Relaxed structures from a DFT study of these cases:
- solid Co2(C8H12O)(CO)6 (C8H12O has SMILES C#CC1(O)CCCCC1); molecular crystal, 4 formula units per primitive cell
- gaseous Co2(C8H12O)(CO)6 (C8H12O has SMILES C#CC1(O)CCCCC1); 4 formula units per primitive cell

They can include metastable forms, forms that only their symmetry keeps from distorting, and reference structures, such as a clean host or a free molecule. Many lattices were held, and may come from another functional.

The crystal (Co2(C8H12O)(CO)6), relaxed in rev-vdW-DF2 with the lattice free:
{"group": "P-1", "cell": {"a": 9.278, "b": 10.289, "c": 17.354, "alpha": 73.25, "beta": 78.1, "gamma": 82.8}, "sites": [["C", "2i", 0.001, 0.1005, 0.3943], ["C", "2i", 0.0364, 0.3293, 0.0999], ["C", "2i", 0.0452, 0.1972, 0.1699], ["C", "2i", 0.0524, 0.5032, 0.369], ["C", "2i", 0.07, 0.7691, 0.0915], ["C", "2i", 0.0872, 0.801, 0.7638], ["C", "2i", 0.1248, 0.6751, 0.1671], ["C", "2i", 0.1265, 0.0789, 0.6604], ["C", "2i", 0.1678, 0.7236, 0.7175], ["C", "2i", 0.1744, 0.6774, 0.4212], ["C", "2i", 0.1757, 0.3413, 0.0339], ["C", "2i", 0.1875, 0.1889, 0.2049], ["C", "2i", 0.1974, 0.8051, 0.0192], ["C", "2i", 0.2496, 0.7335, 0.1911], ["C", "2i", 0.2696, 0.3928, 0.4548], ["C", "2i", 0.289, 0.9548, 0.8018], ["C", "2i", 0.2907, 0.9098, 0.5605], ["C", "2i", 0.3096, 0.628, 0.2583], ["C", "2i", 0.315, 0.3332, 0.0698], ["C", "2i", 0.3164, 0.871, 0.0415], ["C", "2i", 0.3255, 0.2016, 0.1382], ["C", "2i", 0.3463, 0.6749, 0.8361], ["C", "2i", 0.3587, 0.4964, 0.2796], ["C", "2i", 0.3645, 0.3808, 0.7672], ["C", "2i", 0.3738, 0.7784, 0.1171], ["C", "2i", 0.4338, 0.5082, 0.608], ["C", "2i", 0.467, 0.775, 0.325], ["C", "2i", 0.4715, 0.8239, 0.6885], ["Co", "2i", 0.1507, 0.9104, 0.6498], ["Co", "2i", 0.2289, 0.5407, 0.3744], ["Co", "2i", 0.2987, 0.8148, 0.7577], ["Co", "2i", 0.4809, 0.6062, 0.3123], ["H", "2i", 0.0136, 0.8632, 0.1051], ["H", "2i", 0.0137, 0.2816, 0.9239], ["H", "2i", 0.0198, 0.4172, 0.1262], ["H", "2i", 0.033, 0.6542, 0.2197], ["H", "2i", 0.062, 0.671, 0.9265], ["H", "2i", 0.0995, 0.005, 0.1651], ["H", "2i", 0.1184, 0.8229, 0.268], ["H", "2i", 0.1548, 0.873, 0.9658], ["H", "2i", 0.1658, 0.4375, 0.9859], ["H", "2i", 0.1686, 0.5762, 0.1553], ["H", "2i", 0.1748, 0.6251, 0.7054], ["H", "2i", 0.1775, 0.2719, 0.235], ["H", "2i", 0.184, 0.258, 0.0045], ["H", "2i", 0.1954, 0.0921, 0.2528], ["H", "2i", 0.2467, 0.7109, 0.0025], ["H", "2i", 0.2702, 0.9695, 0.0526], ["H", "2i", 0.3124, 0.4218, 0.0945], ["H", "2i", 0.3394, 0.1133, 0.1125], ["H", "2i", 0.3788, 0.4057, 0.2579], ["H", "2i", 0.4105, 0.8934, 0.9901], ["H", "2i", 0.4141, 0.3399, 0.0215], ["H", "2i", 0.4236, 0.1958, 0.166], ["H", "2i", 0.4315, 0.6851, 0.1028], ["H", "2i", 0.454, 0.8289, 0.1356], ["O", "2i", 0.0461, 0.0871, 0.1348], ["O", "2i", 0.0665, 0.5214, 0.6307], ["O", "2i", 0.0974, 0.1112, 0.4246], ["O", "2i", 0.1089, 0.1871, 0.6707], ["O", "2i", 0.1375, 0.766, 0.4513], ["O", "2i", 0.1928, 0.8537, 0.2189], ["O", "2i", 0.2591, 0.3747, 0.817], ["O", "2i", 0.2882, 0.0449, 0.8294], ["O", "2i", 0.2957, 0.2978, 0.5062], ["O", "2i", 0.3797, 0.9071, 0.5036], ["O", "2i", 0.3816, 0.5843, 0.5559], ["O", "2i", 0.3825, 0.5812, 0.8861], ["O", "2i", 0.4166, 0.1711, 0.3562], ["O", "2i", 0.4556, 0.8856, 0.3299]]}

A free molecule (14 C, 2 Co, 12 H and 7 O atoms), relaxed in rev-vdW-DF2:
35
pbc="F F F"
H 0.159 -1.919 -1.078
H 1.527 -2.562 3.621
H 0.703 -0.995 3.699
H 2.574 -1.937 1.443
H 2.96 -0.717 2.67
H -0.863 -2.742 2.842
H 0.278 -3.152 1.548
H 1.181 0.782 1.809
H 2.287 0.327 0.489
H -1.167 -0.457 1.92
H -1.512 -1.67 0.672
H -1.258 2.447 0.539
O -3.433 2.775 -3.002
O -1.295 -1.452 -3.533
O -4.023 -0.378 -0.031
O 1.884 0.035 -3.459
O -0.396 4.162 -3.371
O 2.502 3.196 -0.236
C -2.795 1.968 -2.474
C -1.509 -0.591 -2.787
C -3.141 0.039 -0.656
C 1.282 0.74 -2.769
C -0.108 3.253 -2.715
C 1.663 2.646 -0.817
O 0.889 -1.549 -0.544
C 1.08 -1.767 3.001
C 2.136 -1.151 2.081
C -0.085 -2.325 2.182
C 1.532 -0.063 1.19
C -0.707 -1.244 1.294
C 0.337 -0.581 0.366
C -0.917 1.745 -0.217
C -0.296 0.559 -0.373
Co -1.828 0.723 -1.612
Co 0.359 1.854 -1.693

A free molecule (14 C, 2 Co, 12 H and 7 O atoms), relaxed in rev-vdW-DF2:
35
pbc="F F F"
H -1.677 1.251 0.695
H -2.801 -3.513 1.344
H -1.051 -3.589 1.077
H -3.025 -1.769 -0.427
H -2.225 -3.205 -1.092
H -1.553 -2.142 3.052
H -2.62 -1.132 2.058
H 0 -2.134 -0.855
H -1.086 -1.085 -1.8
H 0.417 -1.488 1.69
H -0.403 -0.042 2.311
H 2.733 -0.537 -0.351
O 4.134 3.382 0.162
O -0.531 3.884 0.912
O 2.14 1.024 3.262
O -1.259 2.868 -2.388
O 3.431 2.769 -3.065
O 0.991 -0.775 -3.872
C 3.139 2.808 0.293
C 0.317 3.11 0.754
C 1.908 1.367 2.18
C -0.301 2.263 -2.161
C 2.55 2.2 -2.574
C 1.052 0.048 -3.059
O -1.794 0.508 0.071
C -1.926 -2.912 1.046
C -2.106 -2.376 -0.375
C -1.713 -1.76 2.03
C -0.914 -1.516 -0.802
C -0.516 -0.898 1.623
C -0.65 -0.357 0.18
C 1.935 0.2 -0.399
C 0.609 0.355 -0.212
Co 1.61 1.892 0.524
Co 1.187 1.3 -1.83
